Relaxed structures: Pm-3m SrMnO3(111) on P63/mmc MoS2(0001)

2 cells of SrMnO3(111) on 6 of MoS2(0001), with [01-1] along [1-100]; the film is strained by +2.6% and +2.6% in the plane and −0.9% along its normal. The learned potential PET-MAD placed the film on the substrate, for up to three pairs of terminations. DFT then relaxed up to 6 Å on each side of the interface, with the rest of the substrate held and the rest of the film rigid, and the same atoms of each slab alone.

The strained slab of Pm-3m SrMnO3(111) alone (22 Mn, 66 O and 22 Sr atoms), relaxed in r2SCAN+rVV10:
110
Lattice="0 5.4989 0 -9.5243 0 0 0 0 38.4" pbc="T T F"
O -8.444 0.283 6.972
Sr -4.375 0.321 7.318
Sr -0.379 3.074 7.329
O -2.374 1.746 7.428
O -4.773 3.069 7.42
O -2.374 4.393 7.42
Mn -3.222 3.072 8.293
Mn -8.047 0.312 8.57
O -6.391 0.331 9.08
O -8.784 1.724 9.328
O -8.751 4.375 9.32
Sr -1.722 0.32 9.49
Sr -6.203 3.074 9.534
O -4.02 4.507 9.549
O -4.019 1.646 9.559
O -1.552 3.079 9.57
Mn -4.692 0.325 10.618
Mn -0.067 3.071 10.608
O -5.635 1.691 11.631
O -0.767 1.696 11.637
O -7.925 3.066 11.616
O -5.637 4.455 11.624
O -0.752 4.461 11.63
O -3.22 0.318 11.68
Sr -3.19 3.074 11.669
Sr -7.941 0.325 11.777
Mn -1.602 0.325 12.742
Mn -6.364 3.075 12.742
Sr -4.777 0.325 13.825
O -0.014 0.325 13.825
O -7.158 1.7 13.825
O -2.396 1.7 13.825
O -4.777 3.075 13.825
Sr -0.014 3.075 13.825
O -7.158 4.449 13.825
O -2.396 4.449 13.825
Mn -7.951 0.325 14.909
Mn -3.189 3.075 14.909
O -6.364 0.325 15.992
Sr -1.602 0.325 15.992
O -8.745 1.7 15.992
O -3.983 1.7 15.992
Sr -6.364 3.075 15.992
O -1.602 3.075 15.992
O -8.745 4.449 15.992
O -3.983 4.449 15.992
Mn -4.777 0.325 17.076
Mn -0.014 3.075 17.076
Sr -7.951 0.325 18.159
O -3.189 0.325 18.159
O -5.57 1.7 18.159
O -0.808 1.7 18.159
O -7.951 3.075 18.159
Sr -3.189 3.075 18.159
O -5.57 4.449 18.159
O -0.808 4.449 18.159
Mn -1.602 0.325 19.243
Mn -6.364 3.075 19.243
Sr -4.777 0.325 20.326
O -0.014 0.325 20.326
O -7.158 1.7 20.326
O -2.396 1.7 20.326
O -4.777 3.075 20.326
Sr -0.014 3.075 20.326
O -7.158 4.449 20.326
O -2.396 4.449 20.326
Mn -7.951 0.325 21.41
Mn -3.189 3.075 21.41
O -6.364 0.325 22.493
Sr -1.602 0.325 22.493
O -8.745 1.7 22.493
O -3.983 1.7 22.493
Sr -6.364 3.075 22.493
O -1.602 3.075 22.493
O -8.745 4.449 22.493
O -3.983 4.449 22.493
Mn -4.777 0.325 23.576
Mn -0.014 3.075 23.576
Sr -7.951 0.325 24.66
O -3.189 0.325 24.66
O -5.57 1.7 24.66
O -0.808 1.7 24.66
O -7.951 3.075 24.66
Sr -3.189 3.075 24.66
O -5.57 4.449 24.66
O -0.808 4.449 24.66
Mn -1.548 0.42 25.737
Mn -6.432 3.049 25.823
Sr -4.796 0.252 26.669
O -7.317 1.65 26.686
O -0.164 0.218 26.841
O -4.819 2.929 26.83
O -7.098 4.517 26.773
O -2.416 1.615 26.914
Sr -0.007 3.127 26.873
O -2.472 4.24 27.27
Mn -7.726 0.397 28.003
Mn -3.455 2.95 27.977
O -6.129 0.698 28.822
O -8.756 1.668 28.87
O -8.556 4.583 28.938
Sr -1.324 0.22 29.118
O -3.604 1.567 29.235
O -4.198 4.136 29.341
Mn -4.756 0.261 29.789
Mn -8.816 3.115 29.988
O -1.03 3.288 30.031
O -7.627 3.028 31.199
Sr -5.387 2.959 31.334
O -4.951 0.359 31.475
